Relaxed surfaces of CaCu3Ru4O12 (Im-3)

Miller indices refer to the conventional cell with roughly a = 7.4 Å. A slab's termination, or an adsorbate's site, needn't be the most stable one. Unless it was free, the lattice is the bulk crystal's, which may come from another functional.

A (110) slab (2 Ca, 6 Cu, 24 O and 8 Ru atoms, net moment 10.3 μB), relaxed in r2SCAN with the first 20 atoms held:
40
Lattice="6.4185 0 0 -2.1395 6.0514 0 0 0 24.7898" pbc="T T F"
O 1.628 0.57 6.244
O 4.285 4.327 6.244
O 4.071 1.66 6.503
Cu -2.118 6.036 7.068
Ru 3.122 0.109 7.199
Ru 5.217 3.072 7.199
Ca 2.157 3.013 7.295
O 0.151 4.432 7.809
O 0.114 1.706 7.963
O 2.709 5.375 7.963
O 2.727 1.033 8.831
O 4.214 3.136 8.831
O 1.559 3.437 9.682
Ru 1.07 1.513 9.784
Cu 4.279 1.513 9.784
Cu 0 4.539 9.784
Ru 3.209 4.539 9.784
O -1.559 5.641 9.886
O -0.581 1.976 10.789
O 2.222 5.941 10.789
O 2.074 1.341 11.5
O 3.706 3.649 11.5
O -0.102 4.611 11.726
Ru 3.198 0.013 12.421
Cu 2.147 3.021 12.376
Ru 5.333 3.032 12.421
Ca -2.117 6.035 12.409
O 4.448 1.393 13.097
O 0.595 2.359 13.267
O 2.253 4.704 13.267
O 2.018 0.165 14.063
O 4.796 4.093 14.063
Cu 4.258 1.528 15.028
Ru 0.987 1.664 15.015
Ru 3.039 4.566 15.015
Cu -0.056 4.578 15.059
O 5.807 0.432 15.161
O 2.722 2.614 15.222
O -0.013 2.902 15.906
O 1.539 5.097 15.906

A (110) slab (2 Ca, 6 Cu, 24 O and 8 Ru atoms, net moment 10.2 μB), relaxed in r2SCAN with the first 20 atoms held:
40
Lattice="6.4185 0 0 -2.1395 6.0514 0 0 0 24.7898" pbc="T T F"
O -0.019 2.902 6.389
O 1.536 5.102 6.389
O 2.715 2.619 7.045
O 5.798 0.439 7.147
Cu -0.059 4.58 7.24
Cu 4.247 1.535 7.252
Ru 0.987 1.662 7.273
Ru 3.041 4.567 7.273
O 2.015 0.162 8.239
O 4.798 4.097 8.239
O 0.59 2.354 9.018
O 2.256 4.711 9.018
O 4.362 1.454 9.174
Ca 0 0 9.886
Ru 3.209 0 9.886
Ru -1.07 3.026 9.886
Cu 2.139 3.026 9.886
O -0.083 4.597 10.597
O 2.056 1.343 10.789
O 3.698 3.665 10.789
O -0.552 1.961 11.491
O 2.246 5.919 11.491
Ru 1.058 1.489 12.52
Cu 4.311 1.49 12.451
Cu 0.033 4.515 12.544
Ru 3.227 4.557 12.52
O -1.533 5.623 12.491
O 1.583 3.419 12.621
O 2.747 1.014 13.438
O 4.238 3.123 13.438
O 0.119 1.696 14.339
O 2.72 5.374 14.339
O 0.179 4.412 14.51
Ca 2.171 3.003 14.988
Ru 3.134 0.106 15.085
Ru 5.224 3.061 15.085
Cu -2.106 6.027 15.232
O 4.071 1.66 15.779
O 1.641 0.563 16.043
O 4.295 4.316 16.043

A (110) slab with O added as an adsorbate (2 Ca, 6 Cu, 25 O and 8 Ru atoms, net moment 10.3 μB), relaxed in r2SCAN with the first 20 atoms held:
41
Lattice="6.4185 0 0 -2.1395 6.0514 0 0 0 24.7898" pbc="T T F"
O -0.019 2.902 6.389
O 1.536 5.102 6.389
O 2.715 2.619 7.045
O 5.798 0.439 7.147
Cu -0.059 4.58 7.24
Cu 4.247 1.535 7.252
Ru 0.987 1.662 7.273
Ru 3.041 4.567 7.273
O 2.015 0.162 8.239
O 4.798 4.097 8.239
O 0.59 2.354 9.018
O 2.256 4.711 9.018
O 4.362 1.454 9.174
Ca 0 0 9.886
Ru 3.209 0 9.886
Ru -1.07 3.026 9.886
Cu 2.139 3.026 9.886
O -0.083 4.597 10.597
O 2.056 1.343 10.789
O 3.698 3.665 10.789
O -0.557 1.966 11.503
O 2.241 5.931 11.478
O -1.546 5.64 12.417
Ru 1.092 1.509 12.529
Cu 4.286 1.482 12.486
Cu 0.029 4.54 12.519
Ru 3.211 4.564 12.513
O 1.589 3.437 12.591
O 4.221 3.133 13.433
O 2.726 1.013 13.476
O 2.719 5.471 14.213
O 0.089 1.693 14.255
O 0.11 4.397 14.422
Cu 0.039 0.001 15.136
Ru 5.2 3.043 15.062
Ca 2.163 3 15.209
Ru 1.048 5.99 15.266
O 4.115 1.64 15.815
O 1.638 0.675 15.894
O 4.285 4.353 15.946
O 1.536 4.886 16.523
